Relaxed structures: R-3m KErS2(10-14) on Cmc21 BaMgF4(010)

2 cells of KErS2(10-14) on 3 of BaMgF4(010), with [1-210] along [100]; the film is strained by +3.2% and +0.6% in the plane and −0.4% along its normal. The learned potential PET-MAD placed the film on the substrate, for up to three pairs of terminations. DFT then relaxed up to 6 Å on each side of the interface, with the rest of the substrate held and the rest of the film rigid, and the same atoms of each slab alone.

The interface (18 Ba, 14 Er, 72 F, 14 K, 18 Mg and 28 S atoms), relaxed in r2SCAN+rVV10:
164
Lattice="4.1085 0 0 0 17.2939 0 0 0 53.76" pbc="T T F"
F 2.054 4.315 6.961
F 2.054 10.079 6.961
F 2.054 15.844 6.961
F 2.054 1.431 7.337
F 2.054 7.196 7.337
F 2.054 12.96 7.337
Ba 4.106 2.891 7.825
Ba 4.106 8.656 7.825
Ba 4.106 14.42 7.825
Mg 2.055 5.606 8.402
Mg 2.055 11.371 8.402
Mg 2.055 17.136 8.402
F 0 5.572 8.573
F 0 11.337 8.573
F 0 17.101 8.573
F 2.054 3.886 9.483
F 2.054 9.651 9.483
F 2.054 15.416 9.483
F 2.054 0.961 10.034
F 2.054 6.726 10.034
F 2.054 12.49 10.034
F 0.001 2.664 10.863
F 0.001 8.429 10.863
F 0.001 14.194 10.863
Mg 2.055 2.69 11.006
Mg 2.055 8.455 11.006
Mg 2.055 14.22 11.006
Ba 0 5.752 11.834
Ba 0 11.516 11.834
Ba 0 17.281 11.834
F 2.054 4.199 12.192
F 2.054 9.963 12.192
F 2.054 15.728 12.192
F 2.054 1.515 12.56
F 2.054 7.279 12.56
F 2.054 13.044 12.56
F 0 4.397 14.082
F 0 10.162 14.082
F 0 15.926 14.082
F 0 1.317 14.451
F 0 7.081 14.451
F 0 12.846 14.451
Ba 2.054 2.869 14.809
Ba 2.054 8.634 14.809
Ba 2.054 14.399 14.809
Mg 0 5.569 15.636
Mg 0 11.334 15.636
Mg 0 17.099 15.636
F 2.054 5.54 15.759
F 2.054 11.304 15.759
F 2.054 17.069 15.759
F 0 3.819 16.565
F 0 9.584 16.565
F 0 15.349 16.565
F 0 0.937 17.2
F 0 6.702 17.2
F 0 12.466 17.2
F 2.054 2.657 18.006
F 2.054 8.422 18.006
F 2.054 14.187 18.006
Mg 0 2.687 18.13
Mg 0 8.452 18.13
Mg 0 14.216 18.13
Ba 2.054 5.752 18.956
Ba 2.054 11.516 18.956
Ba 2.054 17.281 18.956
F 0 4.199 19.315
F 0 9.963 19.315
F 0 15.728 19.315
F 0 1.515 19.683
F 0 7.279 19.683
F 0 13.044 19.683
F 2.054 4.397 21.205
F 2.054 10.162 21.205
F 2.054 15.926 21.205
F 2.054 1.317 21.573
F 2.054 7.081 21.573
F 2.054 12.846 21.573
Ba 0 2.859 21.944
Ba 0 14.396 21.941
Ba 0 8.616 21.975
Mg 2.054 11.333 22.745
Mg 2.054 5.569 22.766
F 0 11.274 22.842
Mg 2.054 17.111 22.756
F 0 5.541 22.916
F 0 17.094 22.87
F 2.054 3.803 23.699
F 2.054 15.388 23.699
F 2.054 9.705 23.902
F 2.054 12.547 24.221
F 2.054 6.827 24.254
F 2.054 0.926 24.358
F 0 2.597 25.145
F 0 14.239 25.104
Mg 2.054 2.667 25.331
F 0 8.491 25.285
Mg 2.054 14.228 25.251
Mg 2.054 8.459 25.464
Ba 4.108 5.688 25.949
Ba 0 11.507 25.94
Ba 0 17.193 26.002
F 2.054 4.278 26.322
F 2.054 15.729 26.442
F 2.054 12.972 26.682
F 2.054 7.066 26.794
F 2.054 9.933 26.792
F 2.054 1.432 26.904
S 4.108 3.411 28.896
K 2.054 14.409 28.9
S 4.108 11.777 28.973
Er 2.054 1.685 29.154
K 2.054 5.819 29.156
Er 2.054 10.011 29.165
S 4.108 17.045 29.17
S 4.108 8.192 29.264
S 2.054 1.444 31.817
S 2.054 10.039 31.828
Er 4.108 16.896 31.94
K 0 3.924 32.001
Er 4.108 8.214 31.98
K 0 12.545 31.962
S 2.054 15.059 32.119
S 2.054 6.373 32.182
S 0 8.29 34.671
S 0 16.938 34.671
K 2.053 2.062 34.868
Er 2.054 6.386 34.868
K 2.053 10.709 34.868
Er 2.054 15.033 34.868
S 4.106 4.48 35.067
S 4.106 13.127 35.067
S 2.054 6.438 37.573
S 2.054 15.085 37.573
K 4.108 0.209 37.77
Er 4.108 4.533 37.769
K 4.108 8.857 37.77
Er 4.108 13.18 37.769
S 2.052 2.627 37.968
S 2.052 11.274 37.968
S 0 4.585 40.475
S 0 13.232 40.475
Er 2.054 2.68 40.671
K 2.053 7.004 40.671
Er 2.054 11.327 40.671
K 2.053 15.651 40.671
S 4.106 0.774 40.87
S 4.106 9.421 40.87
S 2.053 2.669 43.443
S 2.053 11.316 43.443
Er 4.107 0.825 43.627
K 0 5.088 43.618
Er 4.107 9.473 43.627
K 0 13.735 43.618
S 2.052 7.568 43.701
S 2.052 16.215 43.701
Er 2.051 7.432 46.333
Er 2.051 16.079 46.333
S 0 0.695 46.367
S 0 9.342 46.367
K 2.057 3.204 46.7
S 4.108 5.712 46.701
K 2.057 11.851 46.7
S 4.108 14.359 46.701

The strained slab of R-3m KErS2(10-14) alone (14 Er, 14 K and 28 S atoms), relaxed in r2SCAN+rVV10:
56
Lattice="4.1085 0 0 0 17.2939 0 0 0 32" pbc="T T F"
S 0 3.194 7.131
K 2.056 5.751 7.111
S 0 11.841 7.132
K 2.055 14.398 7.112
Er 2.054 1.5 7.519
S 0 8.269 7.472
Er 2.054 10.146 7.519
S 0 16.916 7.473
S 2.054 1.372 10.101
S 2.054 10.019 10.101
K 0 3.883 10.188
Er 0 8.144 10.185
K 0 12.53 10.188
Er 0 16.791 10.185
S 2.054 6.328 10.367
S 2.054 14.976 10.367
S 0 8.219 12.904
S 0 16.866 12.904
K 2.054 1.99 13.101
Er 2.054 6.314 13.101
K 2.054 10.637 13.101
Er 2.054 14.961 13.101
S 4.107 4.408 13.3
S 4.107 13.055 13.3
S 2.054 6.366 15.806
S 2.054 15.013 15.806
K 4.108 0.137 16.003
Er 4.108 4.461 16.002
K 4.108 8.784 16.003
Er 4.108 13.108 16.002
S 2.052 2.555 16.201
S 2.052 11.202 16.201
S 0 4.513 18.708
S 0 13.16 18.708
Er 2.054 2.608 18.904
K 2.054 6.932 18.904
Er 2.054 11.255 18.904
K 2.054 15.579 18.904
S 4.107 0.702 19.103
S 4.107 9.349 19.103
S 2.054 2.597 21.676
S 2.054 11.244 21.676
Er 4.107 0.753 21.86
K 0 5.016 21.851
S 2.052 7.496 21.933
Er 4.107 9.4 21.86
K 0 13.663 21.851
S 2.052 16.143 21.933
S 0.001 0.623 24.599
Er 2.051 7.36 24.566
S 0.001 9.27 24.599
Er 2.051 16.007 24.566
K 2.058 3.132 24.933
S 4.108 5.64 24.934
K 2.058 11.779 24.933
S 4.108 14.287 24.934
